Relaxed structures from a DFT study of an adatom of N on free-standing monolayer InSe

They can include metastable forms and reference structures, such as a clean host or a free molecule. Learned potentials proposed many of the starting structures, and made any amorphous part.

A slab (In72NSe72, net moment 1 μB), relaxed in HSE06:
145
Lattice="24.2335 0 0 -12.1167 20.9868 0 0 0 21" pbc="T T F"
Se 12.102 2.336 7.547
Se 16.142 2.337 7.542
Se 14.121 5.838 7.545
Se 18.163 5.839 7.542
Se -4.037 9.332 7.539
Se 16.145 9.338 7.546
Se -6.052 12.827 7.543
Se -2.017 19.814 7.544
Se 2.018 19.817 7.54
Se 4.022 2.314 7.629
Se 8.062 2.335 7.569
Se 20.18 2.34 7.555
Se -2.021 5.834 7.554
Se 2.016 5.807 7.592
Se 6.049 5.815 7.587
Se 10.084 5.833 7.562
Se 0.008 9.315 7.566
Se 4.043 9.316 7.571
Se 8.077 9.326 7.574
Se 12.107 9.336 7.561
Se -2.009 12.819 7.551
Se 2.032 12.818 7.559
Se 6.069 12.826 7.57
Se 10.104 12.838 7.584
Se 14.126 12.837 7.566
Se -8.072 16.331 7.589
Se -4.03 16.318 7.558
Se 0.011 16.317 7.552
Se 4.053 16.322 7.566
Se 8.094 16.337 7.591
Se 12.12 16.344 7.62
Se -6.064 19.814 7.594
Se 6.056 19.82 7.556
Se -0.014 2.295 7.673
Se -10.137 19.844 7.668
Se 10.123 19.851 7.672
In 8.094 0.001 8.809
In 12.119 0.001 8.794
In 16.147 0.005 8.796
In 20.163 0.023 8.835
In 10.089 3.5 8.813
In 14.124 3.505 8.796
In 18.157 3.508 8.8
In 22.177 3.516 8.833
In -0.006 6.987 8.83
In 4.033 6.989 8.836
In 8.07 6.994 8.828
In 12.107 7.001 8.81
In 16.143 7.003 8.796
In 20.186 7.001 8.795
In -6.059 10.491 8.793
In -2.017 10.486 8.805
In 2.024 10.488 8.818
In 6.057 10.493 8.824
In 10.094 10.5 8.826
In 14.13 10.499 8.811
In -8.071 13.977 8.808
In -4.029 13.981 8.805
In 0.01 13.985 8.807
In 4.046 13.99 8.818
In 8.08 13.999 8.834
In 12.12 13.998 8.848
In -6.036 17.476 8.834
In -2.006 17.486 8.806
In 2.027 17.491 8.805
In 6.063 17.498 8.83
In 2.007 3.496 8.883
In 6.053 3.49 8.854
In -10.083 17.492 8.857
In 10.093 17.5 8.88
In -8.076 20.969 8.866
In 24.227 0.003 9.014
In 8.145 0 11.604
In 12.13 0.003 11.592
In 16.128 0.008 11.595
In 20.109 0.028 11.627
In 10.09 3.502 11.613
In 14.12 3.508 11.595
In 18.144 3.516 11.599
In 22.144 3.563 11.624
In -0.009 6.992 11.631
In 4.033 6.993 11.635
In 8.068 6.991 11.627
In 12.106 7.002 11.609
In 16.138 7.005 11.594
In 20.172 7.018 11.594
In -2.015 10.484 11.604
In 2.025 10.489 11.617
In 6.058 10.493 11.623
In 10.096 10.502 11.626
In 14.129 10.498 11.611
In 18.178 10.483 11.592
In -8.045 13.937 11.603
In -4.016 13.968 11.605
In 0.015 13.983 11.606
In 4.046 13.988 11.617
In 8.078 13.997 11.633
In 12.125 14.015 11.648
In -5.994 17.452 11.631
In -1.988 17.481 11.605
In 2.031 17.49 11.605
In 6.058 17.498 11.631
In 1.986 3.494 11.678
In 6.04 3.476 11.654
In -9.995 17.422 11.656
In 10.085 17.518 11.675
In -7.963 20.926 11.667
In 24.107 0.075 11.831
Se 16.13 2.34 12.85
Se 18.155 5.848 12.849
Se 4.02 2.286 12.903
Se 8.086 2.32 12.878
Se 12.112 2.331 12.853
Se 20.143 2.363 12.879
Se -0.098 2.481 12.939
Se 2.017 5.844 12.9
Se 6.052 5.819 12.887
Se 10.095 5.83 12.871
Se 14.126 5.836 12.855
Se -2.061 5.885 12.882
Se -4.044 9.337 12.858
Se 0.002 9.331 12.869
Se 4.041 9.329 12.88
Se 8.077 9.327 12.876
Se 12.115 9.33 12.87
Se 16.153 9.333 12.852
Se -6.029 12.796 12.864
Se -2 12.812 12.86
Se 2.027 12.821 12.869
Se 6.059 12.823 12.879
Se 10.103 12.835 12.885
Se 14.149 12.825 12.875
Se -7.983 16.236 12.894
Se -3.982 16.29 12.874
Se 0.022 16.313 12.861
Se 4.038 16.32 12.869
Se 8.066 16.318 12.898
Se 12.146 16.359 12.899
Se -5.927 19.781 12.899
Se -1.976 19.81 12.865
Se 2.012 19.82 12.859
Se 5.994 19.829 12.883
Se 9.928 19.828 12.942
Se -9.535 19.489 13.343
N -11.052 20.425 13.461

A slab (In72NSe72, net moment 1 μB), relaxed in HSE06:
145
Lattice="24.2335 0 0 -12.1167 20.9868 0 0 0 21" pbc="T T F"
Se 0.009 2.337 7.516
Se 8.083 2.347 7.521
Se 12.122 2.34 7.513
Se 16.161 2.337 7.514
Se 20.203 2.331 7.529
Se -2.025 5.817 7.548
Se 2.009 5.82 7.545
Se 6.046 5.839 7.515
Se 10.099 5.842 7.506
Se 14.144 5.838 7.513
Se 18.179 5.832 7.529
Se -4.054 9.327 7.546
Se -0.026 9.325 7.533
Se 4.01 9.321 7.527
Se 8.056 9.332 7.498
Se 12.114 9.336 7.504
Se 16.155 9.335 7.527
Se -6.081 12.838 7.548
Se -2.055 12.834 7.54
Se 1.98 12.824 7.525
Se 6.019 12.818 7.507
Se 10.066 12.819 7.493
Se 14.128 12.835 7.523
Se -8.092 16.337 7.543
Se -0.042 16.33 7.536
Se 3.998 16.318 7.511
Se 8.038 16.312 7.504
Se 12.071 16.306 7.476
Se -2.036 19.828 7.529
Se 2.003 19.822 7.512
Se 6.035 19.816 7.5
Se 10.062 19.798 7.476
Se 4.043 2.307 7.617
Se -4.083 16.348 7.564
Se -10.076 19.826 7.578
Se -6.103 19.861 7.642
In 10.082 10.49 8.749
In 12.083 13.984 8.75
In 12.071 20.979 8.732
In 8.092 0.032 8.803
In 12.11 0.009 8.769
In 16.143 0.001 8.761
In -2.008 3.481 8.797
In 2.007 3.497 8.814
In 6.083 3.522 8.79
In 10.108 3.515 8.766
In 14.144 3.506 8.766
In 18.18 3.497 8.776
In -0.01 6.996 8.793
In 4.029 6.993 8.788
In 8.075 7.005 8.756
In 12.121 7.006 8.76
In 16.159 7.001 8.778
In 20.192 6.993 8.797
In -2.038 10.5 8.793
In 1.994 10.493 8.782
In 6.037 10.489 8.765
In 14.128 10.5 8.77
In 18.163 10.503 8.796
In -4.066 14.006 8.803
In -0.032 13.996 8.787
In 4.006 13.988 8.768
In 8.046 13.979 8.754
In 16.133 14.006 8.803
In -6.096 17.502 8.84
In -2.05 17.505 8.802
In 1.989 17.493 8.773
In 6.022 17.485 8.756
In 10.065 17.474 8.752
In 14.082 17.455 8.762
In 8.06 20.972 8.754
In 3.992 0.004 8.927
In 10.081 10.485 11.547
In 12.059 13.946 11.55
In 12.067 20.859 11.515
In 12.137 0.014 11.569
In 16.149 0.002 11.56
In 8.161 0.053 11.595
In -1.964 3.425 11.601
In 2.032 3.492 11.613
In 10.132 3.529 11.565
In 14.156 3.509 11.565
In 18.192 3.494 11.575
In 6.139 3.593 11.582
In -4.03 6.978 11.597
In -0.009 6.994 11.591
In 4.032 6.998 11.588
In 8.095 7.031 11.554
In 12.131 7.012 11.558
In 16.165 7.002 11.577
In -2.04 10.501 11.592
In 1.991 10.494 11.581
In 6.036 10.489 11.564
In 14.132 10.502 11.568
In 18.158 10.513 11.596
In -4.074 14.015 11.602
In -0.034 13.996 11.586
In 4.002 13.987 11.567
In 8.035 13.968 11.553
In 16.107 14.056 11.604
In 10.025 17.448 11.558
In 13.921 17.423 11.554
In -6.122 17.538 11.637
In -2.054 17.508 11.602
In 1.986 17.492 11.573
In 6.008 17.481 11.554
In 8.052 20.964 11.554
In 4.17 0.163 11.744
N -10.704 19.436 12.257
Se 0.063 2.192 12.827
Se 12.14 2.348 12.82
Se 16.166 2.33 12.82
Se 20.205 2.303 12.821
Se 8.127 2.384 12.847
Se -2.007 5.781 12.834
Se 2.009 5.835 12.848
Se 14.141 5.839 12.821
Se 18.175 5.821 12.838
Se 6.091 5.904 12.846
Se 10.111 5.86 12.814
Se -4.054 9.323 12.84
Se -0.023 9.328 12.843
Se 4.017 9.334 12.829
Se 8.068 9.346 12.819
Se 12.107 9.339 12.813
Se 16.142 9.332 12.835
Se -2.052 12.835 12.845
Se 1.988 12.826 12.832
Se 6.019 12.817 12.818
Se 10.047 12.798 12.813
Se 14.097 12.832 12.821
Se -6.104 12.857 12.843
Se -0.03 16.329 12.837
Se 3.999 16.317 12.821
Se 8.009 16.296 12.809
Se -8.203 16.411 12.836
Se 2.024 19.825 12.826
Se 6.035 19.808 12.815
Se 10.04 19.774 12.818
Se 4.134 2.516 12.899
Se 11.982 16.23 12.856
Se -4.083 16.348 12.856
Se -1.974 19.84 12.856
Se -5.933 19.874 12.886
Se -9.52 19.963 13.524

A slab (In72NSe72, net moment 1 μB), relaxed in HSE06:
145
Lattice="24.2335 0 0 -12.1167 20.9868 0 0 0 21" pbc="T T F"
Se 8.091 2.338 7.543
Se 12.131 2.336 7.546
Se 6.07 5.839 7.544
Se 10.112 5.839 7.546
Se 4.036 9.331 7.542
Se 8.088 9.338 7.548
Se 6.051 12.827 7.545
Se -2.017 19.816 7.541
Se 2.017 19.813 7.543
Se 4.053 2.341 7.557
Se 16.17 2.336 7.566
Se 20.211 2.317 7.624
Se -2.016 5.808 7.592
Se 2.02 5.832 7.559
Se 14.148 5.834 7.562
Se 18.183 5.817 7.585
Se -4.043 9.318 7.573
Se -0.008 9.315 7.569
Se 12.126 9.337 7.563
Se 16.156 9.329 7.575
Se -6.07 12.827 7.574
Se -2.032 12.818 7.563
Se 2.008 12.818 7.555
Se 10.108 12.837 7.568
Se 14.128 12.841 7.587
Se -8.095 16.338 7.593
Se -4.053 16.322 7.568
Se -0.012 16.316 7.555
Se 4.028 16.317 7.559
Se 8.074 16.331 7.594
Se 12.11 16.347 7.63
Se -6.055 19.82 7.556
Se 6.062 19.813 7.589
Se 0.014 2.295 7.673
Se 10.137 19.844 7.668
Se -10.122 19.851 7.674
In 4.073 0.023 8.835
In 8.087 0.005 8.797
In 12.115 0.001 8.794
In 16.139 0.001 8.807
In 2.055 3.514 8.837
In 6.076 3.508 8.802
In 10.11 3.505 8.797
In 14.144 3.501 8.812
In 18.179 3.491 8.85
In -4.033 6.99 8.836
In 0.006 6.987 8.832
In 4.048 7 8.798
In 8.09 7.003 8.797
In 12.126 7.002 8.81
In 16.163 6.995 8.827
In -6.058 10.494 8.827
In -2.024 10.488 8.822
In 2.016 10.486 8.809
In 6.058 10.491 8.795
In 10.103 10.499 8.813
In 14.139 10.501 8.828
In -8.08 14 8.837
In -4.046 13.99 8.822
In -0.011 13.985 8.811
In 4.028 13.981 8.807
In 8.07 13.976 8.809
In -6.063 17.499 8.832
In -2.027 17.491 8.808
In 2.005 17.485 8.807
In 6.035 17.476 8.833
In -2.007 3.496 8.882
In 12.112 13.999 8.853
In -10.092 17.501 8.885
In 10.081 17.498 8.864
In 8.074 20.971 8.859
In 0.006 0.004 9.013
In 4.131 0.028 11.626
In 8.108 0.009 11.595
In 12.105 0.003 11.592
In 16.09 0 11.602
In 6.09 3.516 11.601
In 10.114 3.509 11.595
In 14.144 3.502 11.611
In 18.191 3.477 11.649
In 2.087 3.559 11.63
In -4.034 6.992 11.635
In 0.008 6.991 11.634
In 4.06 7.016 11.597
In 8.095 7.005 11.596
In 12.127 7.002 11.609
In 16.164 6.992 11.627
In -6.058 10.494 11.625
In -2.025 10.489 11.621
In 2.014 10.483 11.608
In 6.054 10.481 11.594
In 10.105 10.498 11.613
In 14.137 10.504 11.628
In 8.044 13.932 11.604
In -8.078 13.998 11.636
In -4.046 13.988 11.621
In -0.016 13.982 11.61
In 4.015 13.968 11.607
In -6.057 17.498 11.633
In -2.03 17.49 11.607
In 1.987 17.481 11.606
In 5.992 17.452 11.63
In -1.988 3.493 11.677
In 12.107 14.017 11.653
In 9.988 17.42 11.665
In -10.084 17.52 11.68
In 7.968 20.927 11.659
In 0.13 0.072 11.831
Se 8.105 2.341 12.851
Se 12.123 2.332 12.853
Se 16.148 2.32 12.876
Se 20.21 2.287 12.898
Se 4.092 2.362 12.881
Se 0.091 2.475 12.943
Se -2.018 5.842 12.9
Se 6.079 5.848 12.852
Se 10.108 5.836 12.856
Se 14.139 5.83 12.871
Se 18.18 5.819 12.886
Se 2.059 5.882 12.885
Se -4.042 9.328 12.881
Se -0.003 9.329 12.872
Se 4.043 9.335 12.862
Se 8.08 9.333 12.854
Se 12.118 9.33 12.872
Se 16.155 9.327 12.877
Se -6.059 12.822 12.882
Se -2.028 12.82 12.873
Se 2 12.811 12.864
Se 6.027 12.794 12.867
Se 10.083 12.824 12.878
Se 14.13 12.836 12.888
Se 7.977 16.231 12.895
Se -8.064 16.318 12.901
Se -4.038 16.32 12.872
Se -0.022 16.313 12.863
Se 3.981 16.29 12.876
Se 12.086 16.362 12.902
Se -9.919 19.831 12.941
Se -5.989 19.829 12.884
Se -2.009 19.821 12.86
Se 1.978 19.81 12.865
Se 5.931 19.782 12.893
Se 9.529 19.498 13.347
N 11.09 20.358 13.459

A slab (In72NSe72, charge +1, net moment 2 μB), relaxed in HSE06:
145
Lattice="24.2335 0 0 -12.1167 20.9868 0 0 0 21" pbc="T T F"
Se 4.032 2.334 7.732
Se 8.067 2.338 7.702
Se 12.102 2.337 7.675
Se 16.137 2.339 7.663
Se 20.173 2.344 7.674
Se -0.02 2.359 7.698
Se 2.018 5.821 7.713
Se 6.054 5.824 7.711
Se 10.086 5.835 7.69
Se 14.12 5.839 7.672
Se 18.16 5.843 7.663
Se -2.028 5.85 7.67
Se -4.039 9.338 7.666
Se 0.007 9.324 7.688
Se 4.043 9.321 7.698
Se 8.076 9.329 7.702
Se 12.107 9.335 7.69
Se 16.145 9.338 7.675
Se -6.051 12.825 7.676
Se -2.01 12.822 7.682
Se 2.029 12.82 7.687
Se 6.066 12.825 7.698
Se 10.1 12.833 7.71
Se 14.126 12.833 7.701
Se -8.063 16.319 7.709
Se -4.027 16.317 7.692
Se 0.008 16.317 7.682
Se 4.046 16.32 7.688
Se 8.085 16.329 7.713
Se 12.111 16.328 7.731
Se -6.047 19.811 7.71
Se -2.015 19.815 7.676
Se 2.012 19.816 7.666
Se 6.037 19.818 7.67
Se 10.064 19.826 7.698
Se -10.128 19.839 7.803
In 4.065 0.003 8.93
In 8.11 0.007 8.938
In 12.123 0.005 8.925
In 16.135 0.01 8.92
In 20.142 0.02 8.931
In 24.151 0.048 8.942
In 10.1 3.507 8.944
In 14.123 3.508 8.924
In 18.144 3.516 8.92
In 22.17 3.535 8.931
In -0.012 7 8.947
In 12.109 7 8.94
In 16.141 7.002 8.924
In 20.176 7.009 8.92
In -2.018 10.489 8.934
In 2.023 10.493 8.947
In 14.129 10.487 8.944
In 18.174 10.486 8.925
In -4.026 13.976 8.938
In 0.011 13.985 8.938
In 4.042 13.989 8.947
In 16.166 13.96 8.938
In -2 17.486 8.939
In 2.025 17.491 8.934
In 6.049 17.497 8.947
In 14.146 17.465 8.929
In 2 3.505 8.971
In 6.067 3.508 8.974
In 4.039 7 8.962
In 8.077 7 8.956
In 6.057 10.494 8.955
In 10.093 10.492 8.956
In 8.074 13.99 8.962
In 12.112 13.979 8.974
In -6.029 17.473 8.953
In 10.082 17.502 8.971
In 8.192 0.011 11.737
In 12.143 0.008 11.725
In 16.121 0.014 11.72
In 20.075 0.029 11.731
In 4.352 0.088 11.716
In 23.868 0.212 11.721
In 10.107 3.511 11.745
In 14.122 3.511 11.724
In 18.131 3.523 11.719
In 22.129 3.589 11.731
In -0.011 7.001 11.748
In 12.11 7 11.741
In 16.138 7.001 11.724
In 20.165 7.02 11.719
In -2.013 10.484 11.735
In 2.025 10.492 11.746
In 14.129 10.479 11.744
In 18.182 10.468 11.724
In 16.203 13.887 11.737
In -4.01 13.962 11.738
In 0.018 13.981 11.738
In 4.043 13.988 11.746
In 14.216 17.174 11.715
In -5.984 17.447 11.748
In -1.979 17.479 11.738
In 2.031 17.489 11.735
In 6.049 17.496 11.748
In 1.988 3.498 11.769
In 6.077 3.519 11.778
In 4.036 7 11.761
In 8.079 7.001 11.757
In 6.057 10.495 11.755
In 10.093 10.49 11.757
In 8.073 13.992 11.76
In 12.108 13.965 11.778
In 10.082 17.516 11.768
N -10.906 20.295 12.911
Se 4.031 2.322 13.037
Se 8.093 2.327 13.01
Se 12.118 2.333 12.989
Se 16.133 2.341 12.98
Se 20.146 2.36 12.981
Se -0.097 2.451 13.037
Se 2.012 5.827 13.009
Se 6.056 5.836 13.025
Se 10.097 5.833 13.007
Se 14.128 5.835 12.989
Se 18.157 5.846 12.98
Se -2.058 5.883 13.005
Se -4.039 9.331 12.993
Se 0.004 9.327 12.999
Se 4.038 9.327 13.012
Se 8.075 9.329 13.013
Se 12.114 9.326 13.007
Se 16.156 9.327 12.989
Se -6.018 12.783 13.007
Se -1.998 12.811 12.996
Se 2.028 12.821 13.002
Se 6.058 12.826 13.012
Se 10.091 12.824 13.025
Se 14.148 12.815 13.01
Se -7.971 16.214 13.034
Se -3.987 16.294 13.005
Se 0.024 16.312 12.996
Se 4.042 16.32 12.999
Se 8.077 16.332 13.009
Se 12.122 16.335 13.036
Se -5.91 19.784 13.034
Se -1.962 19.808 13.007
Se 2.018 19.82 12.993
Se 5.995 19.828 13.005
Se 9.948 19.845 13.037
Se -9.474 19.46 13.337

A slab (In72NSe72, charge -1), relaxed in HSE06:
145
Lattice="24.2335 0 0 -12.1167 20.9868 0 0 0 21" pbc="T T F"
Se 8.06 2.335 7.427
Se 12.102 2.338 7.43
Se 10.076 5.84 7.429
Se 14.122 5.838 7.43
Se 12.104 9.34 7.426
Se 16.166 9.323 7.423
Se -6.032 12.807 7.436
Se 14.155 12.817 7.417
Se -8.059 16.311 7.448
Se -4.011 16.307 7.436
Se 12.15 16.318 7.425
Se -10.077 19.793 7.425
Se -6.043 19.806 7.417
Se -2.012 19.812 7.424
Se -0.027 2.311 7.492
Se 4.014 2.325 7.458
Se 16.144 2.336 7.463
Se -2.024 5.784 7.507
Se 2.009 5.804 7.486
Se 6.04 5.832 7.451
Se 18.178 5.818 7.458
Se -4.022 9.299 7.465
Se 0.011 9.306 7.469
Se 4.043 9.324 7.475
Se 8.066 9.34 7.451
Se -1.993 12.808 7.454
Se 2.042 12.825 7.468
Se 6.074 12.844 7.485
Se 10.089 12.849 7.459
Se 0.032 16.32 7.465
Se 4.075 16.349 7.507
Se 8.081 16.355 7.491
Se 2.029 19.822 7.457
Se 20.181 2.253 7.632
Se 10.058 19.841 7.599
Se 6.118 19.871 7.631
In 12.113 0.003 8.684
In 1.988 3.463 8.747
In 6.037 3.491 8.694
In 10.078 3.504 8.678
In 14.119 3.506 8.692
In -0.006 6.974 8.736
In 4.024 6.985 8.724
In 8.061 7.004 8.695
In 12.101 7.008 8.678
In 16.15 6.995 8.684
In 20.193 6.969 8.736
In -6.049 10.477 8.693
In -2.007 10.477 8.715
In 2.023 10.491 8.721
In 6.058 10.509 8.724
In 10.091 10.514 8.694
In 14.141 10.491 8.671
In -8.061 13.975 8.684
In -4.019 13.978 8.695
In 0.019 13.986 8.715
In 4.053 14.006 8.736
In 8.09 14.034 8.747
In 12.141 13.998 8.686
In -10.086 17.481 8.721
In -6.037 17.48 8.684
In -2.002 17.486 8.694
In 2.04 17.502 8.736
In -8.072 20.96 8.685
In -4.037 20.982 8.671
In 16.137 0.02 8.753
In 18.147 3.5 8.752
In 22.214 3.462 8.807
In 6.089 17.507 8.807
In 10.143 17.454 8.77
In -12.067 20.96 8.771
In 8.121 20.959 9.043
In 12.073 0.008 11.481
In 16.04 0.037 11.541
In 1.94 3.399 11.549
In 6.029 3.492 11.491
In 10.064 3.51 11.475
In 14.089 3.524 11.49
In 18.084 3.576 11.54
In -0.008 6.971 11.534
In 4.015 6.973 11.523
In 8.055 7.008 11.494
In 12.088 7.016 11.475
In 16.126 7.027 11.481
In 20.187 6.974 11.537
In -6.048 10.477 11.493
In -2.005 10.478 11.513
In 2.024 10.49 11.52
In 6.065 10.525 11.524
In 10.087 10.521 11.491
In 14.14 10.489 11.467
In -8.049 13.962 11.483
In -4.014 13.976 11.493
In 0.019 13.984 11.513
In 4.055 14.009 11.534
In 12.167 13.972 11.484
In 8.122 14.109 11.549
In -10.05 17.46 11.535
In -6.019 17.476 11.483
In -2.001 17.486 11.493
In 2.033 17.504 11.537
In -8.037 20.951 11.483
In -4.035 20.983 11.467
In 22.178 3.441 11.608
In 6.09 17.548 11.608
In 10.293 17.56 11.559
In 12.152 20.782 11.561
In 20.096 0.055 11.889
N 10.824 19.4 12.352
Se 4.038 2.3 12.746
Se 8.061 2.328 12.729
Se 12.071 2.345 12.733
Se 10.078 5.839 12.734
Se 14.101 5.861 12.733
Se 12.111 9.343 12.729
Se 16.147 9.343 12.743
Se -6.028 12.804 12.743
Se 10.123 12.841 12.746
Se 14.176 12.788 12.74
Se -8.004 16.279 12.74
Se -4.006 16.305 12.743
Se -6.008 19.803 12.74
Se -2.039 19.818 12.743
Se -0.052 2.188 12.802
Se 16.071 2.38 12.787
Se -2.021 5.827 12.798
Se 2.004 5.777 12.768
Se 6.053 5.822 12.756
Se 18.113 5.909 12.787
Se -4.032 9.324 12.761
Se 0.01 9.317 12.774
Se 4.046 9.323 12.763
Se 8.081 9.335 12.756
Se -2.002 12.813 12.759
Se 2.033 12.82 12.774
Se 6.095 12.864 12.768
Se 12.238 16.217 12.799
Se 0.005 16.316 12.761
Se 4.04 16.325 12.797
Se 8.177 16.44 12.803
Se -9.945 19.767 12.798
Se 1.917 19.833 12.788
Se 20.054 2.533 12.882
Se 5.811 19.84 12.883
Se 9.62 20.09 13.583

A slab (In72NSe72, net moment 1 μB), relaxed in HSE06:
145
Lattice="24.2335 0 0 -12.1167 20.9868 0 0 0 21" pbc="T T F"
Se 10.111 19.815 7.134
Se 0.003 2.344 7.28
Se 4.045 2.334 7.329
Se 16.156 2.332 7.338
Se 20.199 2.334 7.306
Se -2.019 5.839 7.314
Se 2.023 5.83 7.338
Se 18.175 5.822 7.346
Se -4.041 9.328 7.339
Se 0.001 9.33 7.337
Se 4.043 9.326 7.349
Se -6.057 12.822 7.337
Se -2.02 12.825 7.341
Se 2.018 12.823 7.337
Se 6.06 12.823 7.339
Se 10.098 12.82 7.33
Se 14.133 12.822 7.34
Se -8.068 16.317 7.31
Se -4.035 16.323 7.337
Se -0.001 16.324 7.339
Se 4.031 16.318 7.315
Se 8.069 16.315 7.283
Se 12.124 16.315 7.285
Se -10.085 19.819 7.282
Se -6.056 19.825 7.339
Se 2.026 19.824 7.346
Se 6.058 19.816 7.305
Se 8.082 2.333 7.354
Se 12.119 2.332 7.358
Se 6.062 5.83 7.353
Se 10.1 5.829 7.361
Se 14.137 5.827 7.358
Se 8.079 9.325 7.353
Se 12.118 9.324 7.355
Se 16.153 9.322 7.353
Se -2.016 19.825 7.353
In -10.096 17.489 8.544
In 10.097 17.529 8.476
In 8.142 20.95 8.47
In 12.086 20.969 8.476
In 4.026 -0.002 8.575
In 8.076 -0.001 8.604
In 12.124 -0.002 8.607
In 16.173 -0.001 8.587
In -2.009 3.501 8.554
In 2.012 3.488 8.573
In 6.056 3.495 8.6
In 10.099 3.496 8.613
In 14.143 3.494 8.607
In 18.185 3.483 8.588
In -4.034 6.994 8.586
In -0.002 6.995 8.583
In 4.037 6.993 8.602
In 8.078 6.996 8.611
In 12.119 6.995 8.613
In 16.161 6.991 8.608
In -6.057 10.494 8.597
In -2.019 10.492 8.592
In 2.019 10.493 8.595
In 6.06 10.496 8.602
In 10.098 10.497 8.601
In 14.136 10.496 8.605
In -8.077 13.995 8.582
In -4.04 13.992 8.592
In 0.001 13.991 8.592
In 4.038 13.994 8.583
In 8.083 14.003 8.575
In 12.111 14.004 8.577
In -6.062 17.487 8.581
In -2.019 17.488 8.596
In 2.024 17.485 8.586
In 6.059 17.479 8.555
In 14.117 17.501 11.341
In 10.07 17.694 11.282
In 8.259 20.878 11.282
In 11.929 20.906 11.282
In 1.979 3.444 11.373
In 18.215 3.443 11.387
In -2.012 3.487 11.352
In 6.044 3.489 11.4
In 10.098 3.493 11.412
In 14.153 3.488 11.407
In -4.032 6.985 11.385
In -0.006 6.985 11.382
In 4.028 6.982 11.401
In 8.075 6.997 11.41
In 12.121 6.998 11.413
In 16.169 6.982 11.407
In -6.06 10.495 11.395
In -2.02 10.49 11.392
In 2.02 10.493 11.393
In 6.064 10.51 11.402
In 10.097 10.511 11.401
In 14.13 10.511 11.404
In -8.087 14.005 11.381
In -4.044 13.994 11.391
In 0.002 13.993 11.392
In 4.044 14.001 11.383
In 8.103 14.053 11.374
In 12.087 14.053 11.377
In -6.075 17.49 11.38
In -2.022 17.489 11.395
In 2.031 17.488 11.385
In 6.069 17.487 11.354
In -8.146 20.981 11.375
In -4.057 20.983 11.403
In 0.018 20.982 11.407
In 4.106 20.979 11.386
N 10.123 19.809 12.008
Se -0.051 2.232 12.588
Se 20.255 2.219 12.579
Se 4.012 2.318 12.637
Se 16.183 2.316 12.65
Se -2.019 5.805 12.633
Se 1.999 5.788 12.627
Se 18.199 5.788 12.635
Se -4.04 9.318 12.643
Se 0 9.318 12.641
Se 4.04 9.327 12.645
Se 16.154 9.328 12.648
Se -6.07 12.833 12.641
Se -2.021 12.826 12.642
Se 2.027 12.83 12.641
Se 6.084 12.864 12.627
Se 10.095 12.855 12.639
Se 14.109 12.867 12.629
Se -8.109 16.341 12.625
Se -4.052 16.329 12.641
Se 0.007 16.328 12.642
Se 4.059 16.334 12.634
Se 8.137 16.417 12.59
Se 12.041 16.43 12.569
Se -10.225 19.833 12.57
Se -6.108 19.824 12.628
Se -2.02 19.822 12.648
Se 2.067 19.821 12.635
Se 6.184 19.823 12.582
Se 8.068 2.328 12.656
Se 12.127 2.328 12.659
Se 6.051 5.823 12.655
Se 10.098 5.829 12.662
Se 14.145 5.823 12.66
Se 8.08 9.337 12.656
Se 12.115 9.338 12.657
Se 10.06 19.843 13.866
